Relaxed point defects in La2NiGa (P21/m)

Each is one defect in a periodic cell, named by the atoms that it adds and removes. Nearby atoms may have rearranged, and its site needn't be the most stable one. Unless it was free, the lattice is the bulk crystal's, which may come from another functional.

One interstitial N atom (Ga12La24NNi12), relaxed in r2SCAN with the lattice free:
49
Lattice="4.1668 0.0001 8.5089 2.261 -0.0002 -16.8133 0.0001 13.5 -0.0002" pbc="T T T"
La 2.872 1.155 -13.044
La 2.872 5.592 -13.044
La 3.013 10.123 -12.888
Ga 3.047 3.373 -10.595
Ga 3.03 7.839 -10.579
Ga 3.031 12.407 -10.579
Ni 2.275 1.138 -10.151
Ni 2.275 5.608 -10.151
Ni 2.281 10.123 -10.093
La 5.179 10.123 -9.405
La 5.119 1.119 -9.18
La 5.119 5.628 -9.18
La 2.379 3.373 -7.574
La 2.412 7.877 -7.552
La 2.412 12.37 -7.552
Ni 5.223 3.373 -6.63
Ni 5.216 7.867 -6.642
Ni 5.216 12.38 -6.642
Ga 4.449 1.134 -6.158
Ga 4.449 5.613 -6.158
Ga 4.555 10.123 -6.242
La 1.727 1.13 -4.598
La 1.727 5.616 -4.598
La 1.796 10.123 -4.538
La 4.635 3.373 -3.741
La 4.616 7.842 -3.73
La 4.616 12.404 -3.73
Ga 1.895 3.373 -2.196
Ga 1.926 7.856 -2.174
Ga 1.926 12.391 -2.174
Ni 1.144 1.126 -1.703
Ni 1.144 5.62 -1.703
Ni 1.398 10.123 -1.54
La 4.011 1.14 -0.803
La 4.011 5.606 -0.803
La 4.045 10.123 -0.709
La 1.245 3.373 0.823
La 1.255 7.888 0.839
La 1.255 12.359 0.839
Ni 4.091 3.373 1.709
Ni 4.132 7.852 1.744
Ni 4.132 12.394 1.744
Ga 3.337 1.137 2.205
Ga 3.337 5.61 2.205
Ga 3.382 10.123 2.263
N 3.119 10.123 4.385
La 3.489 3.373 4.648
La 3.551 7.822 4.593
La 3.551 12.425 4.592

One interstitial H atom (Ga16HLa32Ni16), relaxed in r2SCAN with the lattice free:
65
Lattice="-9.4671 0 -8.6229 10.605 -8.9438 0.193 -10.6051 -8.9438 -0.193" pbc="T T T"
H -10.827 -10.065 -8.546
La -13.481 -10.065 -7.881
La -13.486 -5.6 -7.851
La -8.182 -14.533 -7.758
La -8.148 -10.065 -7.758
La -8.182 -5.597 -7.758
La -8.187 -1.121 -7.753
La -2.872 -10.065 -7.658
La -2.881 -5.586 -7.658
Ni -10.653 -14.531 -6.974
Ni -15.952 -10.065 -7.035
Ni -10.63 -10.065 -6.977
Ni -10.653 -5.599 -6.974
Ni -5.342 -14.535 -6.862
Ni -5.31 -10.065 -6.851
Ni -5.342 -5.595 -6.862
Ni -0.04 -10.065 -6.757
Ga -6.086 -16.77 -6.371
Ga -11.395 -12.301 -6.426
Ga -6.082 -12.3 -6.359
Ga -11.395 -7.828 -6.426
Ga -6.082 -7.829 -6.359
Ga -6.086 -3.36 -6.371
Ga -0.778 -12.301 -6.262
Ga -0.778 -7.829 -6.262
La -14.121 -7.851 -4.893
La -8.818 -12.288 -4.795
La -8.818 -7.842 -4.795
La -8.807 -3.358 -4.794
La -3.501 -12.303 -4.69
La -3.501 -7.826 -4.69
La -3.516 -3.335 -4.7
La 1.798 -7.828 -4.601
La -11.238 -10.065 -4.018
La -5.944 -14.541 -3.939
La -5.974 -10.065 -3.944
La -5.944 -5.588 -3.939
La -0.64 -14.542 -3.846
La -0.639 -10.065 -3.803
La -0.64 -5.587 -3.846
La 4.672 -10.065 -3.74
Ga -8.67 -10.065 -2.353
Ga -8.67 -5.587 -2.368
Ga -3.369 -14.539 -2.271
Ga -3.402 -10.065 -2.299
Ga -3.369 -5.591 -2.271
Ga -3.371 -1.121 -2.264
Ga 1.955 -10.065 -2.175
Ga 1.935 -5.598 -2.175
Ni -9.403 -7.825 -1.865
Ni -4.109 -12.301 -1.763
Ni -4.109 -7.828 -1.763
Ni -4.106 -3.356 -1.77
Ni 1.185 -12.3 -1.684
Ni 1.185 -7.829 -1.684
Ni 1.203 -3.361 -1.672
Ni 6.499 -7.83 -1.577
La -6.575 -12.305 -0.974
La -6.575 -7.825 -0.974
La -1.269 -16.772 -0.868
La -1.272 -12.334 -0.871
La -1.272 -7.795 -0.871
La -1.269 -3.357 -0.868
La 4.044 -12.302 -0.773
La 4.044 -7.828 -0.773

One interstitial B atom (BGa16La32Ni16), relaxed in r2SCAN with the lattice free:
65
Lattice="-9.542 0 -8.6413 10.715 -8.8462 0.1651 -10.7146 -8.8466 -0.1655" pbc="T T T"
La -13.669 -9.961 -7.906
La -13.577 -5.547 -7.854
La -8.171 -14.258 -7.848
La -8.171 -10.044 -7.848
La -8.278 -5.558 -7.809
La -8.278 -1.051 -7.809
La -2.863 -9.909 -7.689
La -2.954 -5.494 -7.741
B -10.032 -12.151 -7.166
Ni -16.115 -9.949 -7.042
Ni -10.759 -5.583 -6.961
Ni -10.637 -14.083 -6.916
Ni -10.637 -10.219 -6.916
Ni -5.401 -5.506 -6.877
Ni -5.303 -14.36 -6.844
Ni -5.303 -9.942 -6.844
Ni -0.044 -9.872 -6.795
Ga -11.436 -7.904 -6.496
Ga -6.127 -16.563 -6.384
Ga -6.127 -7.739 -6.384
Ga -6.243 -3.304 -6.447
Ga -6.058 -12.151 -6.332
Ga -0.766 -12.151 -6.307
Ga -0.721 -7.551 -6.33
Ga -11.903 -12.151 -6.194
La -14.214 -7.776 -4.934
La -8.87 -7.807 -4.834
La -3.5 -7.68 -4.769
La -8.89 -3.305 -4.832
La -8.836 -12.151 -4.732
La -3.483 -12.151 -4.716
La 1.845 -7.648 -4.668
La -3.794 -3.304 -4.645
La -5.97 -14.403 -3.907
La -0.638 -14.444 -3.897
La -11.423 -9.934 -3.924
La -5.97 -9.899 -3.907
La -0.638 -9.858 -3.897
La -6.032 -5.548 -3.919
La 4.683 -9.907 -3.754
La -0.709 -5.521 -3.759
Ga -8.751 -9.939 -2.362
Ga -8.763 -5.546 -2.419
Ga -3.378 -14.372 -2.297
Ga -3.378 -9.93 -2.297
Ga 1.952 -9.909 -2.253
Ga -3.451 -5.531 -2.251
Ga -3.452 -1.078 -2.251
Ga 1.964 -5.517 -2.196
Ni 1.231 -12.151 -1.857
Ni -9.575 -7.735 -1.896
Ni -4.194 -12.151 -1.754
Ni -4.235 -7.749 -1.824
Ni 1.14 -7.721 -1.73
Ni 6.48 -7.706 -1.658
Ni -4.183 -3.305 -1.718
Ni 1.151 -3.304 -1.693
La -1.312 -12.151 -1.075
La -6.652 -12.151 -0.968
La -6.659 -7.713 -0.954
La -1.305 -16.551 -0.872
La -1.305 -7.751 -0.871
La -1.3 -3.305 -0.861
La 4.103 -12.151 -0.774
La 4.056 -7.742 -0.789

One interstitial F atom (FGa16La32Ni16), relaxed in r2SCAN with the lattice free:
65
Lattice="-9.447 0 -8.6112 10.6113 -8.9492 0.159 -10.6113 -8.9492 -0.1591" pbc="T T T"
La -13.447 -10.067 -7.856
La -8.155 -14.529 -7.775
La -8.155 -10.083 -7.775
La -13.482 -5.599 -7.849
La -8.17 -5.596 -7.773
La -8.17 -1.117 -7.773
La -2.87 -10.063 -7.69
La -2.836 -5.595 -7.697
Ni -15.888 -10.086 -6.964
Ni -10.659 -5.573 -7.017
Ni -10.604 -14.556 -6.854
Ni -5.32 -14.547 -6.873
Ni -10.604 -10.055 -6.854
Ni -5.32 -10.064 -6.873
Ni -0.048 -10.089 -6.858
Ni -5.277 -5.576 -6.805
Ga -11.297 -12.306 -6.678
Ga -11.38 -7.803 -6.454
Ga -6.063 -16.791 -6.374
Ga -6.084 -12.306 -6.384
Ga -6.063 -7.821 -6.374
Ga -0.789 -12.306 -6.308
Ga -0.769 -7.859 -6.294
Ga -6.058 -3.357 -6.324
La -14.107 -7.827 -4.869
La -8.787 -12.306 -4.79
La -8.783 -7.858 -4.819
La -8.815 -3.357 -4.826
La -3.491 -12.306 -4.731
La -3.495 -7.836 -4.71
La 1.829 -7.804 -4.66
La -3.396 -3.357 -4.695
La -11.201 -9.925 -4.019
La -5.945 -14.519 -3.942
La -0.645 -14.532 -3.875
La -5.945 -10.092 -3.942
La -0.645 -10.08 -3.875
La -0.59 -5.738 -3.86
La -5.97 -5.599 -3.928
La 4.641 -10.064 -3.769
F -1.18 -3.357 -3.43
Ga -8.645 -10.073 -2.358
Ga -8.686 -5.607 -2.364
Ga -3.365 -14.546 -2.292
Ga -3.365 -10.066 -2.292
Ga -3.406 -5.628 -2.264
Ga -3.406 -1.085 -2.264
Ga 1.925 -10.056 -2.205
Ga 1.966 -5.59 -2.199
Ni -9.451 -7.844 -1.897
Ni -4.119 -12.306 -1.79
Ni 1.221 -12.306 -1.752
Ni -4.163 -7.856 -1.785
Ni -4.167 -3.357 -1.803
Ni 1.16 -7.819 -1.738
Ni 6.448 -7.807 -1.626
Ni 1.418 -3.357 -1.493
La -1.255 -12.306 -1.049
La -6.586 -7.825 -0.963
La -1.287 -16.77 -0.881
La -6.534 -12.306 -0.914
La -1.287 -7.842 -0.881
La -1.26 -3.357 -0.894
La 4.041 -12.306 -0.819
La 4.025 -7.838 -0.804

One interstitial He atom (Ga16HeLa32Ni16), relaxed in r2SCAN with the lattice free:
65
Lattice="-9.4769 0 -8.6131 10.626 -8.9513 0.1822 -10.626 -8.9513 -0.1822" pbc="T T T"
He -14.089 -12.308 -8.089
La -13.484 -9.919 -7.798
La -13.509 -5.586 -7.813
La -8.193 -14.557 -7.737
La -8.193 -10.059 -7.737
La -8.186 -5.591 -7.728
La -8.186 -1.123 -7.728
La -2.883 -10.079 -7.631
La -2.858 -5.746 -7.616
Ni -10.683 -14.549 -6.973
Ni -15.934 -10.064 -7.007
Ni -10.683 -10.067 -6.973
Ni -10.616 -5.593 -6.871
Ni -5.372 -14.546 -6.823
Ni -5.372 -10.07 -6.823
Ni -5.308 -5.601 -6.825
Ni 0.01 -10.071 -6.689
Ga -11.387 -12.308 -6.422
Ga -6.113 -12.308 -6.351
Ga -11.41 -7.816 -6.41
Ga -6.088 -16.787 -6.324
Ga -0.753 -12.308 -6.262
Ga -6.088 -7.829 -6.324
Ga -6.103 -3.357 -6.344
Ga -0.784 -7.849 -6.228
La -8.809 -12.308 -4.769
La -14.145 -7.823 -4.828
La -8.819 -7.823 -4.765
La -8.808 -3.357 -4.782
La -3.493 -12.308 -4.75
La -3.519 -7.842 -4.645
La 1.807 -7.842 -4.583
La -3.521 -3.357 -4.644
La -11.284 -10.074 -4.017
La -5.971 -14.535 -3.879
La -5.971 -10.081 -3.879
La -5.939 -5.58 -3.907
La -0.638 -14.528 -3.797
La -0.638 -10.088 -3.797
La -0.658 -5.591 -3.835
La 4.687 -10.085 -3.725
Ga -8.716 -10.073 -2.341
Ga -8.669 -5.593 -2.343
Ga -3.361 -14.547 -2.237
Ga -3.361 -10.069 -2.237
Ga 1.957 -10.071 -2.161
Ga -3.371 -5.605 -2.234
Ga 1.91 -5.592 -2.159
Ga -3.371 -1.108 -2.234
Ni -4.177 -12.308 -2.136
Ni -9.431 -7.828 -1.844
Ni 1.203 -12.308 -1.666
Ni -4.099 -7.841 -1.68
Ni 1.195 -7.837 -1.662
Ni -4.097 -3.357 -1.723
Ni 1.141 -3.357 -1.66
Ni 6.527 -7.824 -1.498
La -6.669 -12.308 -0.989
La -1.225 -12.308 -0.854
La -6.596 -7.829 -0.935
La -1.283 -3.357 -0.858
La -1.262 -16.791 -0.845
La 4.05 -12.308 -0.768
La -1.262 -7.825 -0.845
La 4.03 -7.836 -0.752
